Relaxed structures: F-43m GaN(110) on Ia-3 Dy2O3(110)

6 cells of GaN(110) on 1 of Dy2O3(110), with [1-14] along [1-1-1]; the film is strained by −4.0% and −4.0% in the plane and +2.6% along its normal. The learned potential PET-MAD placed the film on the substrate, for up to three pairs of terminations. DFT then relaxed up to 6 Å on each side of the interface, with the rest of the substrate held and the rest of the film rigid, and the same atoms of each slab alone.

The strained slab of F-43m GaN(110) alone (72 Ga and 72 N atoms), relaxed in r2SCAN+rVV10:
144
Lattice="9.1537 0 0 -3.0512 8.6302 0 0 0 32" pbc="T T F"
N 0.645 0.446 6.967
N 4.713 1.885 6.967
N -0.372 3.323 6.967
N 3.696 4.761 6.967
N -1.389 6.2 6.967
N 2.679 7.638 6.967
Ga 6.131 0.768 7.208
Ga 1.046 2.206 7.208
Ga 5.114 3.645 7.208
Ga 0.029 5.083 7.208
Ga 4.097 6.521 7.208
Ga -0.988 7.96 7.208
Ga 8.858 0.114 8.626
Ga 3.773 1.552 8.626
Ga 7.841 2.991 8.626
Ga 2.756 4.429 8.627
Ga 6.824 5.868 8.626
Ga 1.739 7.306 8.627
N 7.294 1.179 8.668
N 2.209 2.618 8.668
N 6.277 4.056 8.668
N 1.191 5.494 8.668
N 5.26 6.933 8.668
N 0.175 8.371 8.668
N 0.671 0.456 10.289
Ga 6.315 0.834 10.308
N 4.739 1.895 10.289
Ga 1.23 2.272 10.308
N -0.346 3.333 10.289
Ga 5.298 3.71 10.308
N 3.722 4.771 10.289
Ga 0.213 5.149 10.308
N -1.363 6.21 10.289
Ga 4.281 6.587 10.308
N 2.705 7.648 10.289
Ga -0.805 8.025 10.308
Ga 8.864 0.117 11.919
N 7.288 1.178 11.926
Ga 3.778 1.555 11.919
N 2.203 2.616 11.926
Ga 7.847 2.994 11.919
N 6.271 4.055 11.926
Ga 2.761 4.432 11.919
N 1.186 5.493 11.926
Ga 6.83 5.87 11.919
N 5.254 6.931 11.926
Ga 1.744 7.309 11.919
N 0.169 8.37 11.926
N 0.676 0.459 13.55
Ga 6.318 0.836 13.55
N 4.745 1.897 13.55
Ga 1.233 2.275 13.55
N -0.341 3.335 13.55
Ga 5.301 3.713 13.55
N 3.728 4.774 13.55
Ga 0.216 5.151 13.55
N -1.358 6.212 13.55
Ga 4.284 6.59 13.55
N 2.711 7.651 13.55
Ga -0.801 8.028 13.55
Ga 8.861 0.117 15.181
N 7.287 1.178 15.181
Ga 3.776 1.556 15.181
N 2.202 2.616 15.181
Ga 7.844 2.994 15.181
N 6.27 4.055 15.181
Ga 2.759 4.432 15.181
N 1.185 5.493 15.181
Ga 6.827 5.871 15.181
N 5.253 6.931 15.181
Ga 1.742 7.309 15.181
N 0.168 8.37 15.181
N 0.676 0.459 16.812
Ga 6.318 0.836 16.812
N 4.745 1.897 16.812
Ga 1.233 2.275 16.812
N -0.341 3.335 16.812
Ga 5.301 3.713 16.812
N 3.728 4.774 16.812
Ga 0.216 5.151 16.812
N -1.358 6.212 16.812
Ga 4.284 6.59 16.812
N 2.711 7.651 16.812
Ga -0.801 8.028 16.812
Ga 8.861 0.117 18.443
N 7.287 1.178 18.443
Ga 3.776 1.556 18.443
N 2.202 2.616 18.443
Ga 7.844 2.994 18.443
N 6.27 4.055 18.443
Ga 2.759 4.432 18.443
N 1.185 5.493 18.443
Ga 6.827 5.871 18.443
N 5.253 6.931 18.443
Ga 1.742 7.309 18.443
N 0.168 8.37 18.443
N 0.676 0.459 20.074
Ga 6.318 0.836 20.074
N 4.745 1.897 20.074
Ga 1.233 2.275 20.074
N -0.341 3.335 20.074
Ga 5.301 3.713 20.074
N 3.728 4.774 20.074
Ga 0.216 5.151 20.074
N -1.358 6.212 20.074
Ga 4.284 6.59 20.074
N 2.711 7.651 20.074
Ga -0.801 8.028 20.074
Ga 8.853 0.115 21.684
N 7.279 1.175 21.707
Ga 3.768 1.553 21.684
N 2.194 2.613 21.707
Ga 7.836 2.991 21.684
N 6.262 4.052 21.707
Ga 2.751 4.43 21.684
N 1.177 5.49 21.707
Ga 6.819 5.868 21.684
N 5.245 6.928 21.707
Ga 1.734 7.307 21.684
N 0.159 8.367 21.707
N 0.68 0.46 23.322
N 4.749 1.898 23.322
N -0.337 3.337 23.322
N 3.732 4.775 23.322
N -1.354 6.213 23.322
N 2.715 7.652 23.322
Ga 6.311 0.833 23.367
Ga 1.226 2.272 23.367
Ga 5.294 3.71 23.367
Ga 0.209 5.149 23.367
Ga 4.277 6.587 23.367
Ga -0.808 8.025 23.367
Ga 8.67 0.05 24.774
Ga 3.585 1.489 24.774
Ga 7.653 2.927 24.774
Ga 2.568 4.365 24.774
Ga 6.636 5.804 24.774
Ga 1.551 7.242 24.774
N 7.257 1.168 25.023
N 2.172 2.606 25.023
N 6.24 4.045 25.023
N 1.154 5.483 25.023
N 5.223 6.921 25.023
N 0.137 8.36 25.023

The interface (40 Dy, 72 Ga, 72 N and 60 O atoms), relaxed in r2SCAN+rVV10:
244
Lattice="9.1537 0 0 -3.0512 8.6302 0 0 0 50.4" pbc="T T F"
O 5.145 0.819 6.634
O 5.414 7.994 6.644
Dy 1.732 5.115 6.677
O 3.921 5.131 6.716
O -0.434 5.513 6.842
Dy 4.372 2.923 6.879
Dy -1.75 7.255 6.895
O 2.042 3.065 6.966
O 6.482 3.267 7.03
Dy 7.298 1.181 7.056
Dy 4.388 6.594 8.259
O -0.758 8.537 8.264
O 2.034 6.392 8.39
O -0.49 2.267 8.548
Dy -1.495 4.277 8.514
Dy 1.499 8.612 8.58
O 6.594 6.322 8.667
O 6.784 0.093 8.915
Dy 1.683 2.012 8.866
O 4.015 2.174 8.905
O 6.587 3.245 10.329
O 4.064 5.603 10.306
Dy -1.329 7.393 10.281
O -0.474 5.253 10.412
Dy 7.806 1.363 10.492
Dy 1.725 5.671 10.508
O 2.048 3.466 10.578
O 0.847 0.788 10.668
Dy 4.392 3.39 10.73
O 0.833 7.826 10.651
O 3.904 8.624 12.043
Dy 7.432 4.454 12.122
O -2.324 6.708 12.131
O 3.779 1.839 12.274
Dy 1.526 2.158 12.362
Dy 4.577 6.473 12.362
O -0.727 2.476 12.451
O 2.324 6.237 12.594
Dy 1.722 8.491 12.603
O 5.25 4.321 12.682
Dy 7.825 0.94 13.99
O 2.199 3.51 14.066
O -0.852 5.114 14.076
O 0.997 0.856 14.154
Dy 4.38 2.958 14.231
Dy -1.722 7.273 14.231
O 0.475 7.698 14.308
O 5.628 1.086 14.396
O 5.106 7.374 14.386
Dy 1.329 5.533 14.472
O 5.375 4.233 15.78
O 8.157 2.112 15.868
Dy 1.329 2.297 15.859
O 2.577 6.612 16.011
Dy 4.577 0 16.099
Dy -1.526 4.315 16.099
O 3.526 2.018 16.188
Dy 4.774 6.334 16.34
O -2.054 6.518 16.331
O 0.727 4.397 16.419
Dy 4.774 3.097 17.727
O 0.997 1.256 17.813
O 0.475 7.545 17.803
O 5.628 0.932 17.891
Dy 7.825 1.357 17.968
Dy 1.722 5.672 17.968
O 5.106 7.774 18.045
O 6.955 3.516 18.123
O 3.904 5.12 18.133
Dy -1.722 7.691 18.209
O 0.855 4.314 19.54
Dy 4.384 0.15 19.614
O 3.793 2.43 19.64
O 6.845 6.119 19.729
Dy 1.546 2.156 19.809
Dy 4.579 6.463 19.828
O 2.328 6.791 19.963
O 8.442 1.935 20.07
Dy -1.303 4.15 20.077
O -0.874 8.616 20.077
O 5.289 0.924 21.498
Dy 1.785 5.242 21.548
O 4.101 5.154 21.609
O 5.321 7.808 21.556
Dy -1.681 7.234 21.655
Dy 4.373 2.95 21.787
O 2.065 2.986 21.881
O 6.633 3.404 21.939
O -0.446 5.372 21.912
Dy 7.462 1.251 22.029
O -0.527 8.578 22.79
O 2.195 6.417 23.344
Dy 4.415 6.719 23.289
Dy 1.593 8.544 23.502
O 6.751 0.073 23.58
Dy 1.752 1.696 23.623
Dy -1.462 4.385 23.561
O -0.379 2.304 23.81
O 6.567 6.264 23.907
O 3.878 2.089 23.993
N 1.713 3.67 25.616
Ga 3.427 2.89 25.708
N 4.864 4.055 25.74
Ga 6.435 7.048 25.695
N -1.297 8.297 25.694
Ga 0.084 2.747 25.761
N -1.34 3.93 25.839
N 4.811 7.931 25.801
N 1.712 8.169 25.832
Ga 6.272 2.939 26.081
Ga 3.205 7.134 26.074
Ga 0.15 7.233 26.07
Ga 7.861 0.449 27.332
Ga 1.721 4.716 27.275
Ga 1.753 0.632 27.361
Ga 4.773 0.599 27.441
N 6.349 1.642 27.428
N 0.162 1.654 27.362
N 3.299 1.757 27.355
Ga 4.838 4.951 27.422
N 0.251 5.95 27.429
N 6.384 6.048 27.412
Ga -1.306 4.885 27.482
N 3.202 5.898 27.478
Ga 0.203 2.666 29.025
Ga 3.283 2.732 29.019
N 1.719 3.805 29.008
N 4.822 3.852 29.04
Ga 6.344 7.062 29.031
N 4.776 8.133 29.041
N -1.276 8.194 29.013
Ga 6.329 2.696 29.081
N -1.302 3.818 29.074
Ga 0.23 7.024 29.067
Ga 3.251 6.996 29.081
N 1.747 8.159 29.053
Ga 1.738 4.832 30.645
Ga 7.848 0.53 30.665
Ga 1.758 0.554 30.666
Ga 4.791 0.551 30.681
N 0.217 1.663 30.669
N 3.278 1.695 30.659
N 6.325 1.664 30.685
Ga -1.307 4.863 30.682
Ga 4.811 4.866 30.673
N 0.224 5.986 30.673
N 3.263 5.968 30.688
N 6.332 6.01 30.661
Ga 0.221 2.702 32.3
Ga 3.272 2.702 32.3
Ga 6.324 2.702 32.3
N -1.304 3.832 32.299
N 1.748 3.832 32.299
N 4.799 3.832 32.299
Ga 0.221 7.017 32.3
Ga 3.272 7.017 32.3
Ga 6.324 7.017 32.3
N -1.303 8.147 32.299
N 1.748 8.147 32.299
N 4.799 8.147 32.299
Ga 1.747 0.544 33.93
Ga 4.798 0.544 33.93
Ga 7.849 0.544 33.93
N 0.222 1.674 33.93
N 3.273 1.674 33.93
N 6.325 1.674 33.93
Ga -1.304 4.859 33.93
Ga 1.747 4.859 33.93
Ga 4.798 4.859 33.93
N 0.222 5.989 33.93
N 3.273 5.989 33.93
N 6.325 5.989 33.93
Ga 0.221 2.702 35.561
Ga 3.272 2.702 35.561
Ga 6.324 2.702 35.561
N -1.304 3.832 35.561
N 1.748 3.832 35.561
N 4.799 3.832 35.561
Ga 0.221 7.017 35.561
Ga 3.272 7.017 35.561
Ga 6.324 7.017 35.561
N -1.303 8.147 35.561
N 1.748 8.147 35.561
N 4.799 8.147 35.561
Ga 1.747 0.544 37.192
Ga 4.798 0.544 37.192
Ga 7.849 0.544 37.192
N 0.222 1.674 37.192
N 3.273 1.674 37.192
N 6.325 1.674 37.192
Ga -1.304 4.859 37.192
Ga 1.747 4.859 37.192
Ga 4.798 4.859 37.192
N 0.222 5.989 37.192
N 3.273 5.989 37.192
N 6.325 5.989 37.192
Ga 0.221 2.702 38.823
Ga 3.272 2.702 38.823
Ga 6.324 2.702 38.823
N -1.304 3.832 38.823
N 1.748 3.832 38.823
N 4.799 3.832 38.823
Ga 0.221 7.017 38.823
Ga 3.272 7.017 38.823
Ga 6.324 7.017 38.823
N -1.303 8.147 38.823
N 1.748 8.147 38.823
N 4.799 8.147 38.823
Ga 1.746 0.553 40.433
Ga 4.798 0.553 40.433
Ga 7.849 0.553 40.433
Ga -1.305 4.868 40.433
Ga 1.746 4.868 40.433
Ga 4.798 4.868 40.433
N 0.222 1.683 40.456
N 3.273 1.683 40.456
N 6.325 1.683 40.456
N 0.222 5.998 40.456
N 3.273 5.998 40.456
N 6.325 5.998 40.456
Ga 0.222 2.709 42.117
Ga 3.273 2.709 42.117
Ga 6.324 2.709 42.117
N -1.303 3.828 42.071
N 1.748 3.828 42.071
N 4.799 3.828 42.071
Ga 0.221 7.024 42.117
Ga 3.273 7.024 42.117
Ga 6.324 7.024 42.117
N -1.303 8.143 42.071
N 1.748 8.143 42.071
N 4.799 8.143 42.071
Ga 1.746 0.747 43.523
Ga 4.797 0.747 43.523
Ga 7.848 0.747 43.523
Ga -1.305 5.062 43.523
Ga 1.746 5.062 43.523
Ga 4.797 5.062 43.523
N 0.221 1.706 43.772
N 3.272 1.706 43.772
N 6.324 1.706 43.772
N 0.221 6.022 43.772
N 3.272 6.022 43.772
N 6.324 6.022 43.772
